Relaxed crystal structures

PbSnS2 (R3m), relaxed in r2SCAN:
{"group": "R3m", "cell": {"a": 4.159, "c": 20.742}, "sites": [["Pb", "3a", 0, 0, 0], ["Sn", "3a", 0, 0, 0.4993], ["S", "3a", 0, 0, 0.7429], ["S", "3a", 0, 0, 0.2372]]}
